Relaxed crystal structures

Ca2Pd3Zn14 (R-3m), relaxed in r2SCAN:
{"group": "R-3m", "cell": {"a": 8.969, "c": 13.112}, "sites": [["Ca", "6c", 0, 0, 0.3376], ["Zn", "6c", 0, 0, 0.1009], ["Pd", "9d", 0.5, 0, 0.5], ["Zn", "18f", 0.2954, 0, 0], ["Zn", "18h", 0.4981, 0.5019, 0.1519]]}

CaPd3Si2 (Imma), relaxed in r2SCAN:
{"group": "Imma", "cell": {"a": 7.19, "b": 9.854, "c": 5.669}, "sites": [["Ca", "4e", 0, 0.25, 0.2877], ["Pd", "4d", 0.25, 0.25, 0.75], ["Pd", "8f", 0.2974, 0, 0], ["Si", "8h", 0, 0.0782, 0.8184]]}

CaPd3Si2 (P6/mmm), relaxed in r2SCAN:
{"group": "P6/mmm", "cell": {"a": 5.612, "c": 3.743}, "sites": [["Ca", "1a", 0, 0, 0], ["Si", "2c", "1/3", "2/3", 0], ["Pd", "3g", 0.5, 0, 0.5]]}

CaPd3Al2 (P6/mmm), relaxed in r2SCAN:
{"group": "P6/mmm", "cell": {"a": 5.612, "c": 3.902}, "sites": [["Ca", "1a", 0, 0, 0], ["Al", "2c", "1/3", "2/3", 0], ["Pd", "3g", 0.5, 0, 0.5]]}

CaPd3Ge2 (Imma), relaxed in r2SCAN:
{"group": "Imma", "cell": {"a": 7.463, "b": 10.007, "c": 5.75}, "sites": [["Ca", "4e", 0, 0.25, 0.2911], ["Pd", "4d", 0.25, 0.25, 0.75], ["Pd", "8f", 0.2973, 0, 0], ["Ge", "8h", 0, 0.0819, 0.8159]]}

Ca2Pd9Zn8 (R-3m), relaxed in r2SCAN:
{"group": "R-3m", "cell": {"a": 9.456, "c": 12.231}, "sites": [["Ca", "6c", 0, 0, 0.3601], ["Zn", "6c", 0, 0, 0.116], ["Pd", "9d", 0.5, 0, 0.5], ["Zn", "18f", 0.318, 0, 0], ["Pd", "18h", 0.5026, 0.4974, 0.1601]]}

CaPd3Al2 (Imma), no spin, relaxed in r2SCAN:
{"group": "Imma", "cell": {"a": 7.584, "b": 9.746, "c": 5.738}, "sites": [["Ca", "4e", 0, 0.25, 0.2987], ["Pd", "4d", 0.25, 0.25, 0.75], ["Pd", "8f", 0.2839, 0, 0], ["Al", "8h", 0, 0.0822, 0.8023]]}

CaPd3Ga2 (Imma), no spin, relaxed in r2SCAN:
{"group": "Imma", "cell": {"a": 7.68, "b": 9.701, "c": 5.693}, "sites": [["Ca", "4e", 0, 0.25, 0.2966], ["Pd", "4d", 0.25, 0.25, 0.75], ["Pd", "8f", 0.2843, 0, 0], ["Ga", "8h", 0, 0.0814, 0.8028]]}

BaPd3Ga2 (Imma), no spin, relaxed in r2SCAN:
{"group": "Imma", "cell": {"a": 7.717, "b": 10.105, "c": 5.909}, "sites": [["Ba", "4e", 0, 0.25, 0.2855], ["Pd", "4d", 0.25, 0.25, 0.75], ["Pd", "8f", 0.2786, 0, 0], ["Ga", "8h", 0, 0.0812, 0.7929]]}
